Relaxed structures: Pm-3m Ti3AlN(100) on R-3m Bi2Se3(0001)

5 cells of Ti3AlN(100) on 6 of Bi2Se3(0001), with [010] along [1-210]; the film is strained by +4.9% and +0.9% in the plane and −2.4% along its normal. The learned potential PET-MAD placed the film on the substrate, for up to three pairs of terminations. DFT then relaxed up to 6 Å on each side of the interface, with the rest of the substrate held and the rest of the film rigid, and the same atoms of each slab alone.

The interface (15 Al, 36 Bi, 15 N, 54 Se and 45 Ti atoms), relaxed in r2SCAN+rVV10:
165
Lattice="4.1476 0 0 0 21.5513 0 0 0 53.76" pbc="T T F"
Se 0.008 0.007 6.883
Se 2.082 3.599 6.883
Se 0.008 7.19 6.883
Se 2.082 10.782 6.883
Se 0.008 14.374 6.883
Se 2.082 17.966 6.883
Bi 2.08 1.204 8.421
Bi 0.006 4.795 8.421
Bi 2.08 8.387 8.421
Bi 0.006 11.979 8.421
Bi 2.08 15.571 8.421
Bi 0.006 19.163 8.421
Se 0.005 2.398 10.358
Se 2.079 5.99 10.358
Se 0.005 9.582 10.358
Se 2.079 13.174 10.358
Se 0.005 16.766 10.358
Se 2.079 20.358 10.358
Bi 0 0 12.277
Bi 2.074 3.592 12.277
Bi 0 7.184 12.277
Bi 2.074 10.776 12.277
Bi 0 14.368 12.277
Bi 2.074 17.959 12.277
Se 2.074 1.197 13.836
Se 0 4.789 13.836
Se 2.074 8.381 13.836
Se 0 11.973 13.836
Se 2.074 15.565 13.836
Se 0 19.157 13.836
Se 0 2.395 16.582
Se 2.074 5.987 16.582
Se 0 9.578 16.582
Se 2.074 13.17 16.582
Se 0 16.762 16.582
Se 2.074 20.354 16.582
Bi 0 0 18.141
Bi 2.074 3.592 18.141
Bi 0 7.184 18.141
Bi 2.074 10.776 18.141
Bi 0 14.368 18.141
Bi 2.074 17.959 18.141
Se 2.074 1.197 20.077
Se 0 4.789 20.077
Se 2.074 8.381 20.077
Se 0 11.973 20.077
Se 2.074 15.565 20.077
Se 0 19.157 20.077
Bi 0 2.395 22.012
Bi 2.074 5.987 22.012
Bi 0 9.578 22.012
Bi 2.074 13.17 22.012
Bi 0 16.762 22.012
Bi 2.074 20.354 22.012
Se 0 0 23.571
Se 2.074 3.592 23.571
Se 0 7.184 23.571
Se 2.074 10.776 23.571
Se 0 14.368 23.571
Se 2.074 17.959 23.571
Se 2.074 1.197 26.317
Se 0 4.789 26.317
Se 2.074 8.381 26.317
Se 0 11.973 26.317
Se 2.074 15.565 26.317
Se 0 19.157 26.317
Bi 0 2.395 27.876
Bi 2.074 5.987 27.876
Bi 0 9.578 27.876
Bi 2.074 13.17 27.876
Bi 0 16.762 27.876
Bi 2.074 20.354 27.876
Se 2.071 3.598 29.588
Se 2.065 17.939 29.661
Se 0.007 0.057 29.789
Se 0.03 7.203 29.82
Se 4.143 14.326 29.852
Se 2.117 10.7 29.961
Bi 2.071 8.39 31.522
Bi 3.572 12.033 32.064
Bi 4.14 0.944 32.319
Bi 2.075 3.18 32.252
Bi 2.163 17.541 32.295
Bi 0.09 15.339 32.388
Se 0.035 9.603 33.143
Se 2.368 7.315 35.073
Se 2.433 11.816 35.077
Se 2.419 20.316 35.079
Se 2.438 16.017 35.318
Se 2.413 3.069 35.364
Ti 2.417 9.572 36.465
Ti 0.345 20.309 36.623
Ti 0.312 7.444 36.682
Ti 0.354 11.68 36.669
Ti 2.415 0.877 36.779
Ti 2.396 5.292 36.822
Ti 2.43 13.82 36.805
Ti 2.428 18.194 36.805
N 0.343 0.829 36.92
N 0.346 9.559 36.856
N 0.353 18.243 36.91
N 0.317 5.344 36.973
N 0.36 13.772 36.974
Ti 0.355 16.048 37.049
Ti 0.342 3.02 37.053
Ti 0.348 0.754 38.934
Al 2.415 3.058 38.928
Ti 0.341 5.309 38.939
Al 2.413 7.415 38.89
Ti 0.342 9.547 38.859
Al 2.421 11.672 38.891
Ti 0.349 13.757 38.944
Al 2.426 16.023 38.924
Ti 0.351 18.321 38.933
Al 2.423 20.312 38.935
Ti 0.344 3.067 40.785
Ti 0.35 16.007 40.783
N 0.349 0.928 40.94
Ti 2.422 0.89 40.892
N 0.347 5.222 40.946
Ti 2.421 5.261 40.862
Ti 0.344 7.394 40.873
N 0.345 9.537 40.92
Ti 2.419 9.543 40.874
Ti 0.348 11.682 40.876
Ti 2.421 13.815 40.867
N 0.348 13.856 40.949
N 0.349 18.148 40.94
Ti 2.423 18.183 40.887
Ti 0.349 20.314 40.967
Ti 0.347 0.917 42.926
Al 2.422 3.073 42.909
Ti 0.347 5.227 42.926
Al 2.422 7.383 42.909
Ti 0.347 9.538 42.926
Al 2.422 11.694 42.909
Ti 0.347 13.848 42.926
Al 2.422 16.004 42.909
Ti 0.347 18.158 42.926
Al 2.422 20.314 42.909
N 0.347 0.917 44.933
Ti 2.418 0.915 44.913
Ti 0.347 3.072 44.884
N 0.347 5.228 44.933
Ti 2.418 5.225 44.913
Ti 0.347 7.382 44.884
N 0.347 9.538 44.933
Ti 2.418 9.536 44.913
Ti 0.347 11.692 44.884
N 0.347 13.848 44.933
Ti 2.418 13.846 44.913
Ti 0.347 16.003 44.884
N 0.347 18.158 44.933
Ti 2.418 18.156 44.913
Ti 0.347 20.313 44.884
Al 2.421 3.074 46.787
Al 2.421 7.384 46.787
Al 2.421 11.694 46.787
Al 2.421 16.004 46.787
Al 2.421 20.315 46.787
Ti 0.343 0.917 46.878
Ti 0.343 5.227 46.878
Ti 0.343 9.538 46.878
Ti 0.343 13.848 46.878
Ti 0.343 18.158 46.878

The strained slab of Pm-3m Ti3AlN(100) alone (15 Al, 15 N and 45 Ti atoms), relaxed in r2SCAN+rVV10:
75
Lattice="4.1476 0 0 0 21.5513 0 0 0 24" pbc="T T F"
N 0.356 0.912 6.957
N 0.356 5.222 6.958
N 0.356 9.533 6.957
N 0.356 13.843 6.958
N 0.356 18.153 6.957
Ti 2.43 0.913 7.273
Ti 0.356 3.067 7.275
Ti 2.43 5.223 7.273
Ti 0.356 7.378 7.275
Ti 2.43 9.533 7.273
Ti 0.356 11.687 7.275
Ti 2.43 13.844 7.272
Ti 0.356 15.998 7.275
Ti 2.43 18.154 7.273
Ti 0.356 20.308 7.275
Ti 0.356 0.912 9.089
Al 2.43 3.068 9.077
Ti 0.356 5.223 9.089
Al 2.43 7.378 9.077
Ti 0.356 9.533 9.089
Al 2.43 11.688 9.077
Ti 0.356 13.844 9.089
Al 2.43 15.999 9.077
Ti 0.356 18.154 9.089
Al 2.43 20.309 9.077
N 0.355 0.914 11.075
Ti 2.429 0.913 11.083
Ti 0.357 3.069 11.099
N 0.355 5.225 11.075
Ti 2.429 5.223 11.083
Ti 0.356 7.379 11.1
N 0.355 9.535 11.075
Ti 2.429 9.533 11.083
Ti 0.357 11.69 11.1
N 0.355 13.845 11.075
Ti 2.429 13.844 11.083
Ti 0.357 16 11.099
N 0.355 18.155 11.075
Ti 2.429 18.154 11.083
Ti 0.357 20.31 11.1
Ti 0.356 0.913 13.085
Al 2.431 3.069 13.068
Ti 0.356 5.223 13.085
Al 2.431 7.379 13.068
Ti 0.356 9.534 13.085
Al 2.431 11.69 13.068
Ti 0.356 13.844 13.085
Al 2.431 16 13.068
Ti 0.356 18.154 13.085
Al 2.431 20.31 13.068
Ti 0.356 3.068 15.042
Ti 0.356 7.378 15.042
Ti 0.356 11.689 15.042
Ti 0.356 15.999 15.042
Ti 0.356 20.309 15.042
N 0.356 0.913 15.092
Ti 2.427 0.911 15.072
N 0.356 5.224 15.092
Ti 2.427 5.221 15.072
N 0.356 9.534 15.092
Ti 2.427 9.532 15.072
N 0.356 13.844 15.092
Ti 2.427 13.842 15.072
N 0.356 18.154 15.092
Ti 2.427 18.152 15.072
Al 2.43 3.07 16.946
Al 2.43 7.38 16.946
Al 2.43 11.69 16.946
Al 2.43 16 16.946
Al 2.43 20.311 16.946
Ti 0.352 0.913 17.037
Ti 0.352 5.223 17.037
Ti 0.352 9.534 17.037
Ti 0.352 13.844 17.037
Ti 0.352 18.154 17.037

The interface (15 Al, 36 Bi, 15 N, 54 Se and 45 Ti atoms), relaxed in r2SCAN+rVV10:
165
Lattice="4.1476 0 0 0 21.5513 0 0 0 53.76" pbc="T T F"
Se 0.008 0.007 7.393
Se 2.082 3.599 7.393
Se 0.008 7.19 7.393
Se 2.082 10.782 7.393
Se 0.008 14.374 7.393
Se 2.082 17.966 7.393
Bi 2.08 1.204 8.931
Bi 0.006 4.795 8.931
Bi 2.08 8.387 8.931
Bi 0.006 11.979 8.931
Bi 2.08 15.571 8.931
Bi 0.006 19.163 8.931
Se 0.005 2.398 10.868
Se 2.079 5.99 10.868
Se 0.005 9.582 10.868
Se 2.079 13.174 10.868
Se 0.005 16.766 10.868
Se 2.079 20.358 10.868
Bi 0 0 12.787
Bi 2.074 3.592 12.787
Bi 0 7.184 12.787
Bi 2.074 10.776 12.787
Bi 0 14.368 12.787
Bi 2.074 17.959 12.787
Se 2.074 1.197 14.346
Se 0 4.789 14.346
Se 2.074 8.381 14.346
Se 0 11.973 14.346
Se 2.074 15.565 14.346
Se 0 19.157 14.346
Se 0 2.395 17.092
Se 2.074 5.987 17.092
Se 0 9.578 17.092
Se 2.074 13.17 17.092
Se 0 16.762 17.092
Se 2.074 20.354 17.092
Bi 0 0 18.651
Bi 2.074 3.592 18.651
Bi 0 7.184 18.651
Bi 2.074 10.776 18.651
Bi 0 14.368 18.651
Bi 2.074 17.959 18.651
Se 2.074 1.197 20.587
Se 0 4.789 20.587
Se 2.074 8.381 20.587
Se 0 11.973 20.587
Se 2.074 15.565 20.587
Se 0 19.157 20.587
Bi 0 2.395 22.522
Bi 2.074 5.987 22.522
Bi 0 9.578 22.522
Bi 2.074 13.17 22.522
Bi 0 16.762 22.522
Bi 2.074 20.354 22.522
Se 0 0 24.081
Se 2.074 3.592 24.081
Se 0 7.184 24.081
Se 2.074 10.776 24.081
Se 0 14.368 24.081
Se 2.074 17.959 24.081
Se 2.074 1.197 26.828
Se 0 4.789 26.828
Se 2.074 8.381 26.828
Se 0 11.973 26.828
Se 2.074 15.565 26.828
Se 0 19.157 26.828
Bi 0 2.395 28.386
Bi 2.074 5.987 28.386
Bi 0 9.578 28.386
Bi 2.074 13.17 28.386
Bi 0 16.762 28.386
Bi 2.074 20.354 28.386
Se 2.178 3.649 30.088
Se 0.076 14.366 30.081
Se 2.024 10.718 30.411
Se 4.091 21.448 30.383
Se 4.106 7.177 30.453
Se 2.197 17.995 30.496
Bi 2.109 8.541 31.986
Bi 0.042 19.318 32.19
Bi 1.442 1.966 32.414
Bi 1.626 14.915 32.401
Bi 3.528 4.224 32.496
Bi 3.711 12.701 32.569
Se 2.306 20.432 34.062
Se 0.857 6.421 34.703
Se 0.629 16.773 34.683
Se 2.941 9.493 34.946
Se 0.869 2.557 35.09
Se 2.956 13.582 35.205
Ti 2.987 7.185 36.436
Ti 2.948 15.969 36.503
Ti 2.901 20.198 36.53
Ti 2.944 2.824 36.664
Al 0.908 5.04 36.681
Al 0.913 9.41 36.698
Ti 2.964 11.49 36.675
Al 0.888 18.053 36.69
Al 0.886 0.748 36.794
Al 0.874 13.67 36.822
Ti 2.981 5.098 38.542
N 2.987 7.256 38.503
N 2.947 15.86 38.534
Ti 0.867 20.154 38.5
Ti 2.965 0.777 38.63
N 2.964 2.943 38.613
Ti 0.914 7.246 38.558
Ti 0.905 11.522 38.583
N 2.979 11.533 38.629
Ti 0.876 15.861 38.586
Ti 2.953 18.014 38.557
N 2.94 20.171 38.561
Ti 0.891 2.94 38.681
Ti 2.987 9.368 38.67
Ti 2.966 13.712 38.708
Al 0.894 0.765 40.6
Ti 2.978 2.954 40.605
Al 0.904 5.104 40.581
Ti 2.985 7.214 40.568
Al 0.908 9.387 40.602
Ti 2.981 11.542 40.603
Al 0.897 13.71 40.611
Ti 2.969 15.884 40.572
Al 0.89 18.021 40.576
Ti 2.969 20.153 40.571
Ti 2.977 0.782 42.57
Ti 0.898 2.93 42.571
N 2.973 2.937 42.592
Ti 2.977 5.092 42.57
Ti 0.898 7.24 42.571
N 2.973 7.247 42.592
Ti 2.977 9.402 42.57
Ti 0.898 11.55 42.571
N 2.973 11.558 42.592
Ti 2.977 13.713 42.57
Ti 0.898 15.861 42.571
N 2.973 15.868 42.592
Ti 2.977 18.023 42.57
Ti 0.898 20.171 42.571
N 2.973 20.178 42.592
Al 0.901 0.78 44.589
Ti 2.973 2.935 44.582
Al 0.901 5.091 44.589
Ti 2.973 7.245 44.582
Al 0.901 9.401 44.589
Ti 2.973 11.555 44.582
Al 0.901 13.711 44.589
Ti 2.973 15.866 44.582
Al 0.901 18.021 44.589
Ti 2.973 20.176 44.582
Ti 2.973 0.776 46.391
Ti 0.899 2.934 46.398
Ti 2.973 5.086 46.391
Ti 0.899 7.244 46.398
Ti 2.973 9.396 46.391
Ti 0.899 11.554 46.398
Ti 2.973 13.706 46.391
Ti 0.899 15.864 46.398
Ti 2.973 18.017 46.391
Ti 0.899 20.175 46.398
N 2.976 2.931 46.713
N 2.976 7.241 46.713
N 2.976 11.551 46.713
N 2.976 15.862 46.713
N 2.976 20.172 46.713

The strained slab of Pm-3m Ti3AlN(100) alone (15 Al, 15 N and 45 Ti atoms), relaxed in r2SCAN+rVV10:
75
Lattice="4.1476 0 0 0 21.5513 0 0 0 24" pbc="T T F"
Ti 3.171 2.937 6.939
Ti 3.17 7.248 6.939
Ti 3.171 11.557 6.939
Ti 3.172 15.868 6.939
Ti 3.171 20.178 6.939
Al 1.097 0.785 7.01
Al 1.097 5.095 7.01
Al 1.097 9.406 7.01
Al 1.097 13.716 7.01
Al 1.097 18.026 7.01
N 3.171 2.941 8.888
N 3.171 7.251 8.888
N 3.171 11.562 8.888
N 3.171 15.872 8.888
N 3.171 20.182 8.888
Ti 3.171 0.785 8.997
Ti 1.097 2.939 8.959
Ti 3.171 5.096 8.996
Ti 1.097 7.25 8.959
Ti 3.171 9.406 8.997
Ti 1.097 11.56 8.959
Ti 3.171 13.716 8.996
Ti 1.097 15.87 8.959
Ti 3.171 18.027 8.996
Ti 1.097 20.181 8.959
Al 1.097 0.786 10.922
Ti 3.17 2.941 10.903
Al 1.097 5.096 10.922
Ti 3.171 7.251 10.903
Al 1.097 9.406 10.922
Ti 3.171 11.561 10.903
Al 1.097 13.717 10.922
Ti 3.17 15.871 10.903
Al 1.097 18.027 10.922
Ti 3.171 20.182 10.903
Ti 3.173 0.789 12.894
Ti 1.094 2.937 12.895
N 3.169 2.944 12.916
Ti 3.173 5.099 12.894
Ti 1.094 7.247 12.895
N 3.169 7.254 12.916
Ti 3.173 9.409 12.894
Ti 1.094 11.557 12.895
N 3.169 11.565 12.916
Ti 3.173 13.719 12.894
Ti 1.094 15.868 12.895
N 3.169 15.875 12.916
Ti 3.173 18.03 12.894
Ti 1.094 20.178 12.895
N 3.169 20.185 12.916
Al 1.098 0.787 14.913
Ti 3.169 2.942 14.906
Al 1.098 5.098 14.913
Ti 3.169 7.252 14.906
Al 1.098 9.408 14.913
Ti 3.169 11.562 14.906
Al 1.098 13.718 14.913
Ti 3.169 15.873 14.906
Al 1.098 18.028 14.913
Ti 3.169 20.183 14.906
Ti 3.17 0.783 16.715
Ti 1.095 2.94 16.722
Ti 3.17 5.093 16.715
Ti 1.095 7.251 16.722
Ti 3.17 9.403 16.715
Ti 1.095 11.561 16.722
Ti 3.17 13.713 16.715
Ti 1.095 15.871 16.722
Ti 3.17 18.024 16.715
Ti 1.095 20.181 16.722
N 3.172 2.938 17.037
N 3.172 7.248 17.037
N 3.172 11.558 17.037
N 3.172 15.868 17.037
N 3.172 20.179 17.037
